Relaxed structures: Amm2 KNbO3(010) on Fm-3m Mg2Ge(111)

4 cells of KNbO3(010) on 5 of Mg2Ge(111), with [100] along [1-21]; the film is strained by −1.7% and −2.1% in the plane and +1.7% along its normal. The learned potential PET-MAD placed the film on the substrate, for up to three pairs of terminations. DFT then relaxed up to 6 Å on each side of the interface, with the rest of the substrate held and the rest of the film rigid, and the same atoms of each slab alone.

The interface (35 Ge, 28 K, 70 Mg, 28 Nb and 84 O atoms), relaxed in r2SCAN+rVV10:
245
Lattice="0 7.7679 0 -11.2121 -3.884 0 0 0 60.48" pbc="T T F"
Mg -6.728 -1.293 7.409
Mg -8.97 2.59 7.409
Mg -4.485 2.59 7.409
Mg -0.001 2.59 7.409
Mg -2.243 6.474 7.409
Ge -8.971 0 8.111
Ge -4.486 0 8.111
Ge -0.002 0 8.111
Ge -6.729 3.884 8.111
Ge -2.244 3.884 8.111
Mg -8.969 -2.589 9.11
Mg -6.726 1.295 9.11
Mg -2.242 1.295 9.11
Mg -4.484 5.179 9.11
Mg 0.001 5.179 9.11
Mg -8.968 0 10.908
Mg -4.484 0 10.908
Mg -11.211 3.884 10.908
Mg -6.726 3.884 10.908
Mg -2.241 3.884 10.908
Ge -8.97 -2.589 11.849
Ge -6.727 1.295 11.849
Ge -2.242 1.295 11.849
Ge -4.485 5.179 11.849
Ge 0 5.179 11.849
Mg -6.727 -1.295 12.749
Mg -8.97 2.589 12.749
Mg -4.485 2.589 12.749
Mg 0 2.589 12.749
Mg -2.242 6.473 12.749
Mg -8.97 -2.589 14.58
Mg -6.727 1.295 14.58
Mg -2.242 1.295 14.58
Mg -4.485 5.179 14.58
Mg 0 5.179 14.58
Ge -6.727 -1.295 15.495
Ge -8.97 2.589 15.495
Ge -4.485 2.589 15.495
Ge 0 2.589 15.495
Ge -2.242 6.473 15.495
Mg -8.97 0 16.41
Mg -4.485 0 16.41
Mg 0 0 16.41
Mg -6.727 3.884 16.41
Mg -2.242 3.884 16.41
Mg -6.727 -1.295 18.241
Mg -8.97 2.589 18.241
Mg -4.485 2.589 18.241
Mg 0 2.589 18.241
Mg -2.242 6.473 18.241
Ge -8.97 0 19.157
Ge -4.485 0 19.157
Ge 0 0 19.157
Ge -6.727 3.884 19.157
Ge -2.242 3.884 19.157
Mg -8.97 -2.589 20.072
Mg -6.727 1.295 20.072
Mg -2.242 1.295 20.072
Mg -4.485 5.179 20.072
Mg 0 5.179 20.072
Mg -8.97 0 21.903
Mg -4.485 0 21.903
Mg 0 0 21.903
Mg -6.727 3.884 21.903
Mg -2.242 3.884 21.903
Ge -8.97 -2.589 22.819
Ge -6.727 1.295 22.819
Ge -2.242 1.295 22.819
Ge -4.485 5.179 22.819
Ge 0 5.179 22.819
Mg -6.727 -1.295 23.734
Mg -8.97 2.589 23.734
Mg -4.485 2.589 23.734
Mg 0 2.589 23.734
Mg -2.242 6.473 23.734
Mg -8.97 -2.589 25.565
Mg -6.727 1.295 25.565
Mg -2.242 1.295 25.565
Mg -4.485 5.179 25.565
Mg 0 5.179 25.565
Ge -11.203 -1.306 26.472
Ge -6.748 -1.288 26.474
Ge -8.957 2.606 26.503
Ge -4.486 2.601 26.475
Ge -2.242 6.483 26.454
Mg -4.516 0.007 27.422
Mg -2.22 3.89 27.407
Mg -8.982 0.026 27.461
Mg -11.209 3.866 27.458
Mg -6.707 3.918 27.479
Mg -2.289 6.501 29.202
Mg -11.193 -1.359 29.256
Mg -6.705 -1.318 29.29
Mg -8.898 2.645 29.312
Mg -4.487 2.602 29.258
Ge -4.52 -0.016 30.12
Ge -2.204 3.864 30.111
Ge -8.98 0.01 30.21
Ge -0.033 0.011 30.262
Ge -6.65 3.944 30.289
Mg -0.021 5.187 30.74
Mg -6.726 1.321 31.101
Mg -2.386 1.312 31.104
Mg -8.966 -2.554 31.204
Mg -4.258 5.243 31.209
O -3.003 1.393 32.942
O -6.733 1.335 33.016
O -9.087 -2.525 33.132
O -3.671 5.244 33.117
K -5.02 -0.46 33.994
K -5.048 3.184 33.987
K -10.569 -0.565 34.276
K -10.582 3.272 34.257
O -2.002 -0.624 34.416
O -1.982 3.345 34.442
O -7.752 -0.615 34.52
O -7.787 3.298 34.501
Nb -2.45 5.239 34.512
Nb -7.987 -2.537 34.623
Nb -7.653 1.348 34.621
Nb -2.27 1.36 34.609
O -9.274 1.339 35.733
O -6.276 5.214 35.742
O -0.648 1.349 35.768
O -3.622 1.36 35.827
O -0.757 5.253 35.829
O -6.344 1.366 35.915
O -3.558 5.238 35.939
O -9.163 -2.532 36.011
O -10.575 -0.6 37.319
O -4.971 -0.585 37.284
Nb -10.745 1.356 37.252
O -10.562 3.305 37.324
O -4.961 3.289 37.304
Nb -5.159 5.234 37.328
Nb -10.735 -2.53 37.384
K -7.868 -0.561 37.376
K -2.249 -0.62 37.366
K -7.866 3.274 37.376
K -2.248 3.34 37.37
Nb -5.068 1.352 37.455
O -0.853 1.346 38.702
O -6.458 5.233 38.683
O -0.799 5.234 38.682
O -9.257 -2.527 38.82
O -6.388 1.345 38.761
O -9.181 1.352 38.775
O -3.611 1.354 38.772
O -3.642 5.245 38.8
Nb -7.964 -2.489 40.22
K -10.668 -0.583 40.219
O -7.723 -0.596 40.221
K -5.062 -0.583 40.219
O -2.118 -0.596 40.221
Nb -7.964 1.395 40.22
Nb -2.358 1.395 40.22
K -10.668 3.301 40.219
O -7.723 3.288 40.221
K -5.062 3.301 40.219
O -2.118 3.288 40.221
Nb -2.358 5.279 40.22
O -9.173 -2.552 41.647
O -9.173 1.332 41.647
O -3.567 1.332 41.647
O -3.567 5.216 41.647
O -6.373 1.337 41.685
O -0.767 1.337 41.685
O -6.373 5.221 41.685
O -0.767 5.221 41.685
Nb -10.767 -2.489 43.108
O -10.527 -0.596 43.109
K -7.865 -0.583 43.108
O -4.92 -0.596 43.109
K -2.259 -0.583 43.108
Nb -10.767 1.395 43.108
Nb -5.161 1.395 43.108
O -10.527 3.288 43.109
K -7.865 3.301 43.108
O -4.92 3.288 43.109
K -2.259 3.301 43.108
Nb -5.161 5.279 43.108
O -6.37 1.332 44.536
O -0.764 1.332 44.536
O -6.37 5.216 44.536
O -0.764 5.216 44.536
O -9.176 -2.547 44.574
O -9.176 1.337 44.574
O -3.57 1.337 44.574
O -3.57 5.221 44.574
Nb -7.964 -2.489 45.997
K -10.668 -0.583 45.996
O -7.723 -0.596 45.998
K -5.062 -0.583 45.996
O -2.118 -0.596 45.998
Nb -7.964 1.395 45.997
Nb -2.358 1.395 45.997
K -10.668 3.301 45.996
O -7.723 3.288 45.998
K -5.062 3.301 45.996
O -2.118 3.288 45.998
Nb -2.358 5.279 45.997
O -9.173 -2.552 47.425
O -9.173 1.332 47.425
O -3.567 1.332 47.425
O -3.567 5.216 47.425
O -6.373 1.337 47.462
O -0.767 1.337 47.462
O -6.373 5.221 47.462
O -0.767 5.221 47.462
K -7.841 -0.597 48.848
K -2.235 -0.597 48.848
K -7.841 3.287 48.848
K -2.235 3.287 48.848
Nb -10.762 -2.543 48.889
O -10.521 -0.604 48.86
O -4.915 -0.604 48.86
Nb -10.762 1.341 48.889
Nb -5.156 1.341 48.889
O -10.521 3.28 48.86
O -4.915 3.28 48.86
Nb -5.156 5.225 48.889
O -9.131 -2.543 50.256
O -9.131 1.341 50.256
O -3.525 1.341 50.256
O -3.525 5.225 50.256
O -6.255 1.339 50.392
O -0.649 1.339 50.392
O -6.255 5.223 50.392
O -0.649 5.223 50.392
Nb -8.013 -2.543 51.7
Nb -8.013 1.341 51.7
Nb -2.407 1.341 51.7
Nb -2.407 5.224 51.7
O -7.571 -0.601 51.833
O -1.965 -0.601 51.833
O -7.571 3.283 51.833
O -1.965 3.283 51.833
K -10.629 -0.602 52.047
K -5.023 -0.602 52.047
K -10.629 3.282 52.047
K -5.023 3.282 52.047
O -9.156 -2.543 53.047
O -9.156 1.341 53.047
O -3.55 1.341 53.047
O -3.55 5.225 53.047

The strained slab of Amm2 KNbO3(010) alone (28 K, 28 Nb and 84 O atoms), relaxed in r2SCAN+rVV10:
140
Lattice="0 7.7679 0 -11.2121 -3.884 0 0 0 33.6" pbc="T T F"
O -9.176 -2.521 6.876
O -9.175 1.366 6.875
O -3.569 1.364 6.875
O -3.57 5.25 6.876
K -10.632 -0.576 7.844
K -5.025 3.306 7.848
K -5.025 -0.577 7.854
K -10.631 3.306 7.856
O -7.572 -0.577 8.056
O -1.965 -0.577 8.057
O -7.572 3.307 8.058
O -1.967 3.307 8.056
Nb -8.021 -2.519 8.213
Nb -8.021 1.365 8.213
Nb -2.414 1.365 8.213
Nb -2.415 5.249 8.213
O -6.251 1.364 9.5
O -0.645 1.365 9.5
O -6.251 5.248 9.501
O -0.646 5.247 9.501
O -9.126 -2.519 9.669
O -9.126 1.365 9.668
O -3.52 1.365 9.668
O -3.52 5.249 9.668
Nb -10.772 -2.517 11.018
O -10.537 -0.578 11.049
O -4.931 -0.578 11.048
Nb -10.772 1.366 11.018
Nb -5.166 1.366 11.018
O -10.538 3.306 11.047
O -4.932 3.306 11.047
Nb -5.166 5.25 11.018
K -7.862 -0.573 11.062
K -2.256 -0.573 11.062
K -7.862 3.311 11.062
K -2.256 3.312 11.062
O -6.431 1.361 12.407
O -0.825 1.361 12.407
O -6.431 5.245 12.407
O -0.825 5.245 12.407
O -9.218 -2.52 12.512
O -9.217 1.365 12.512
O -3.612 1.364 12.512
O -3.612 5.248 12.512
Nb -7.978 -2.476 13.913
K -10.683 -0.569 13.912
O -7.738 -0.583 13.914
K -5.077 -0.569 13.912
O -2.132 -0.583 13.914
Nb -7.978 1.408 13.913
Nb -2.372 1.408 13.913
K -10.683 3.315 13.912
O -7.738 3.301 13.914
K -5.077 3.315 13.912
O -2.132 3.301 13.914
Nb -2.372 5.292 13.913
O -9.188 -2.539 15.341
O -9.188 1.345 15.341
O -3.582 1.345 15.341
O -3.582 5.229 15.341
O -6.388 1.351 15.378
O -0.782 1.351 15.378
O -6.388 5.234 15.378
O -0.782 5.235 15.378
Nb -10.781 -2.476 16.802
O -10.541 -0.583 16.803
K -7.88 -0.569 16.801
O -4.935 -0.583 16.803
K -2.274 -0.569 16.801
Nb -10.781 1.408 16.802
Nb -5.175 1.408 16.802
O -10.541 3.301 16.803
K -7.88 3.315 16.801
O -4.935 3.301 16.803
K -2.274 3.315 16.801
Nb -5.175 5.292 16.802
O -6.385 1.345 18.23
O -0.779 1.345 18.23
O -6.385 5.229 18.23
O -0.779 5.229 18.23
O -9.191 -2.534 18.267
O -9.191 1.351 18.267
O -3.585 1.351 18.267
O -3.585 5.234 18.267
Nb -7.978 -2.476 19.691
K -10.683 -0.569 19.69
O -7.738 -0.583 19.692
K -5.077 -0.569 19.69
O -2.132 -0.583 19.692
Nb -7.978 1.408 19.691
Nb -2.372 1.408 19.691
K -10.683 3.315 19.69
O -7.738 3.301 19.692
K -5.077 3.315 19.69
O -2.132 3.301 19.692
Nb -2.372 5.292 19.691
O -9.188 -2.539 21.118
O -9.188 1.345 21.118
O -3.582 1.345 21.118
O -3.582 5.229 21.118
O -6.388 1.351 21.156
O -0.782 1.351 21.156
O -6.388 5.234 21.156
O -0.782 5.235 21.156
K -7.856 -0.584 22.542
K -2.25 -0.584 22.542
K -7.856 3.3 22.542
K -2.25 3.3 22.542
Nb -10.777 -2.53 22.582
O -10.536 -0.59 22.554
O -4.929 -0.59 22.554
Nb -10.777 1.355 22.582
Nb -5.171 1.355 22.582
O -10.536 3.294 22.554
O -4.929 3.294 22.554
Nb -5.171 5.239 22.582
O -9.146 -2.53 23.949
O -9.146 1.354 23.949
O -3.54 1.354 23.949
O -3.54 5.238 23.949
O -6.27 1.353 24.085
O -0.664 1.353 24.085
O -6.27 5.237 24.085
O -0.664 5.237 24.085
Nb -8.028 -2.53 25.393
Nb -8.028 1.354 25.393
Nb -2.422 1.354 25.393
Nb -2.422 5.238 25.393
O -7.586 -0.588 25.526
O -1.98 -0.588 25.526
O -7.586 3.296 25.526
O -1.98 3.296 25.526
K -10.644 -0.589 25.741
K -5.037 -0.589 25.741
K -10.644 3.295 25.741
K -5.037 3.295 25.741
O -9.171 -2.53 26.741
O -9.171 1.354 26.741
O -3.564 1.354 26.741
O -3.564 5.238 26.741
